Relaxed structures: R-3m RbSmO2(0001) on P63mc GaN(10-10)

6 cells of RbSmO2(0001) on 4 of GaN(10-10), with [1-100] along [1-210]; the film is strained by +2.9% and −3.3% in the plane and +0.2% along its normal. The learned potential PET-MAD placed the film on the substrate, for up to three pairs of terminations. DFT then relaxed up to 6 Å on each side of the interface, with the rest of the substrate held and the rest of the film rigid, and the same atoms of each slab alone.

The interface (56 Ga, 56 N, 36 O, 18 Rb and 18 Sm atoms), relaxed in r2SCAN+rVV10:
184
Lattice="6.3647 0 0 0 10.3655 0 0 0 53.76" pbc="T T F"
N 0.001 3.224 7.327
N 3.183 3.224 7.327
N 0.001 8.407 7.327
N 3.183 8.407 7.327
Ga 3.181 5.015 7.591
Ga 6.364 5.015 7.591
Ga 3.181 10.198 7.591
Ga 6.364 10.198 7.591
Ga 1.593 2.605 8.132
Ga 4.775 2.605 8.132
Ga 1.593 7.788 8.132
Ga 4.775 7.788 8.132
N 1.591 0.658 8.206
N 4.773 0.658 8.206
N 1.591 5.841 8.206
N 4.773 5.841 8.206
N 1.592 3.223 10.052
N 4.774 3.223 10.052
Ga 1.59 5.163 10.106
Ga 4.773 5.163 10.106
N 1.592 8.406 10.052
N 4.774 8.406 10.052
Ga 1.59 10.346 10.106
Ga 4.773 10.346 10.106
N 3.181 0.646 10.97
N 6.363 0.646 10.97
Ga 0.001 2.606 10.96
Ga 3.184 2.606 10.96
N 3.181 5.829 10.97
N 6.363 5.829 10.97
Ga 0.001 7.788 10.96
Ga 3.184 7.788 10.96
Ga 0 0 12.809
Ga 3.182 0 12.809
N 0 3.23 12.809
N 3.182 3.23 12.809
Ga 0 5.183 12.809
Ga 3.182 5.183 12.809
N 0 8.413 12.809
N 3.182 8.413 12.809
N 1.591 0.639 13.727
N 4.774 0.639 13.727
Ga 1.591 2.591 13.727
Ga 4.774 2.591 13.727
N 1.591 5.822 13.727
N 4.774 5.822 13.727
Ga 1.591 7.774 13.727
Ga 4.774 7.774 13.727
Ga 1.591 0 15.565
Ga 4.774 0 15.565
N 1.591 3.23 15.565
N 4.774 3.23 15.565
Ga 1.591 5.183 15.565
Ga 4.774 5.183 15.565
N 1.591 8.413 15.565
N 4.774 8.413 15.565
N 0 0.639 16.483
N 3.182 0.639 16.483
Ga 0 2.591 16.483
Ga 3.182 2.591 16.483
N 0 5.822 16.483
N 3.182 5.822 16.483
Ga 0 7.774 16.483
Ga 3.182 7.774 16.483
Ga 0 0 18.32
Ga 3.182 0 18.32
N 0 3.23 18.32
N 3.182 3.23 18.32
Ga 0 5.183 18.32
Ga 3.182 5.183 18.32
N 0 8.413 18.32
N 3.182 8.413 18.32
N 1.591 0.639 19.239
N 4.774 0.639 19.239
Ga 1.591 2.591 19.239
Ga 4.774 2.591 19.239
N 1.591 5.822 19.239
N 4.774 5.822 19.239
Ga 1.591 7.774 19.239
Ga 4.774 7.774 19.239
Ga 1.595 0.011 21.09
Ga 4.769 0.011 21.09
N 1.591 3.236 21.077
N 4.773 3.236 21.078
Ga 1.595 5.195 21.088
Ga 4.769 5.195 21.088
N 1.591 8.418 21.079
N 4.773 8.419 21.079
Ga 0 2.572 21.945
Ga 3.181 2.57 21.945
Ga 0 7.757 21.95
N 0 0.633 21.991
N 3.182 0.631 22.008
N 0 5.817 21.988
N 3.182 5.815 22.004
Ga 3.182 7.755 21.95
N 0 3.246 23.843
N 3.181 3.249 23.835
N 3.182 8.431 23.843
Ga 0 0.015 23.902
Ga 3.182 0.011 23.946
Ga 0 5.196 23.893
Ga 3.182 5.195 23.937
N 0 8.43 23.85
Ga 1.598 2.427 24.478
Ga 4.764 2.427 24.471
Ga 1.598 7.612 24.491
Ga 4.767 7.612 24.488
N 1.58 0.628 24.745
N 4.784 0.629 24.746
N 1.58 5.81 24.734
N 4.784 5.81 24.733
Rb 6.334 5.736 27.606
Rb 6.331 9.27 27.619
Rb 6.309 2.268 27.681
O 1.067 0.571 29.443
O 1.076 4.007 29.444
O 1.082 7.487 29.424
O 4.433 9.21 29.541
O 4.43 2.291 29.555
O 4.425 5.743 29.559
Sm 2.286 2.295 30.542
Sm 2.289 5.749 30.52
Sm 2.288 9.201 30.527
Sm 5.427 0.561 30.743
Sm 5.434 4.025 30.73
Sm 5.437 7.475 30.706
O 3.281 0.562 31.794
O 3.279 4.019 31.791
O 3.283 7.48 31.779
O 0.184 2.291 31.87
O 0.186 5.753 31.857
O 0.186 9.2 31.861
Rb 1.228 0.565 33.887
Rb 4.41 2.292 33.887
Rb 1.228 4.02 33.887
Rb 4.41 5.747 33.887
Rb 1.228 7.475 33.887
Rb 4.41 9.203 33.887
O 5.484 0.565 35.962
O 2.301 2.293 35.962
O 5.484 4.02 35.962
O 2.301 5.748 35.962
O 5.484 7.476 35.962
O 2.301 9.203 35.962
Sm 3.35 0.565 37.144
Sm 0.167 2.292 37.144
Sm 3.35 4.02 37.144
Sm 0.167 5.748 37.144
Sm 3.35 7.475 37.144
Sm 0.167 9.203 37.144
O 1.215 0.565 38.328
O 4.398 2.292 38.328
O 1.215 4.02 38.328
O 4.398 5.747 38.328
O 1.215 7.475 38.328
O 4.398 9.203 38.328
Rb 5.471 0.565 40.402
Rb 2.288 2.292 40.402
Rb 5.471 4.02 40.402
Rb 2.288 5.747 40.402
Rb 5.471 7.475 40.402
Rb 2.288 9.203 40.402
O 0.182 2.289 42.431
O 0.182 5.745 42.431
O 0.182 9.2 42.431
O 3.424 0.562 42.49
O 3.424 4.017 42.49
O 3.424 7.472 42.49
Sm 1.273 0.562 43.519
Sm 1.273 4.017 43.519
Sm 1.273 7.473 43.519
Sm 4.406 2.29 43.68
Sm 4.406 5.745 43.68
Sm 4.406 9.201 43.68
O 2.272 2.29 44.627
O 2.272 5.745 44.627
O 2.272 9.2 44.627
O 5.589 0.562 44.737
O 5.589 4.018 44.737
O 5.589 7.473 44.737
Rb 0.367 2.291 46.542
Rb 0.367 5.746 46.542
Rb 0.367 9.201 46.542

The strained slab of R-3m RbSmO2(0001) alone (36 O, 18 Rb and 18 Sm atoms), relaxed in r2SCAN+rVV10:
72
Lattice="6.3647 0 0 0 10.3655 0 0 0 32" pbc="T T F"
Rb 6.295 2.281 6.539
Rb 6.295 5.736 6.539
Rb 6.295 9.191 6.539
O 1.063 0.553 8.265
O 1.063 4.008 8.265
O 1.063 7.464 8.265
O 4.425 2.281 8.396
O 4.424 5.736 8.396
O 4.424 9.191 8.396
Sm 2.275 2.281 9.389
Sm 2.275 5.736 9.389
Sm 2.275 9.191 9.389
Sm 5.417 0.554 9.594
Sm 5.417 4.009 9.594
Sm 5.417 7.464 9.594
O 3.269 0.553 10.636
O 3.269 4.009 10.637
O 3.269 7.464 10.637
O 0.185 2.281 10.708
O 0.185 5.736 10.708
O 0.185 9.191 10.708
Rb 1.218 0.554 12.744
Rb 4.4 2.282 12.744
Rb 1.218 4.009 12.744
Rb 4.4 5.737 12.744
Rb 1.218 7.464 12.744
Rb 4.4 9.192 12.744
O 5.474 0.555 14.819
O 2.291 2.282 14.819
O 5.474 4.01 14.819
O 2.291 5.737 14.819
O 5.474 7.465 14.819
O 2.291 9.193 14.819
Sm 3.34 0.554 16.002
Sm 0.157 2.282 16.002
Sm 3.34 4.009 16.002
Sm 0.157 5.737 16.002
Sm 3.34 7.465 16.002
Sm 0.157 9.192 16.002
O 1.205 0.554 17.186
O 4.388 2.282 17.186
O 1.205 4.009 17.186
O 4.388 5.737 17.186
O 1.205 7.464 17.186
O 4.388 9.192 17.186
Rb 5.461 0.554 19.26
Rb 2.278 2.282 19.26
Rb 5.461 4.009 19.26
Rb 2.278 5.737 19.26
Rb 5.461 7.464 19.26
Rb 2.278 9.192 19.26
O 3.414 0.551 21.348
O 0.172 2.279 21.289
O 3.414 4.006 21.348
O 0.172 5.734 21.289
O 3.414 7.462 21.348
O 0.172 9.189 21.289
Sm 1.263 0.552 22.376
Sm 1.263 4.007 22.376
Sm 1.263 7.462 22.376
Sm 4.396 2.28 22.538
Sm 4.396 5.735 22.538
Sm 4.396 9.19 22.538
O 2.262 2.279 23.485
O 2.262 5.734 23.485
O 2.262 9.189 23.485
O 5.579 0.552 23.594
O 5.579 4.007 23.594
O 5.579 7.462 23.594
Rb 0.357 2.28 25.399
Rb 0.357 5.736 25.399
Rb 0.357 9.191 25.399
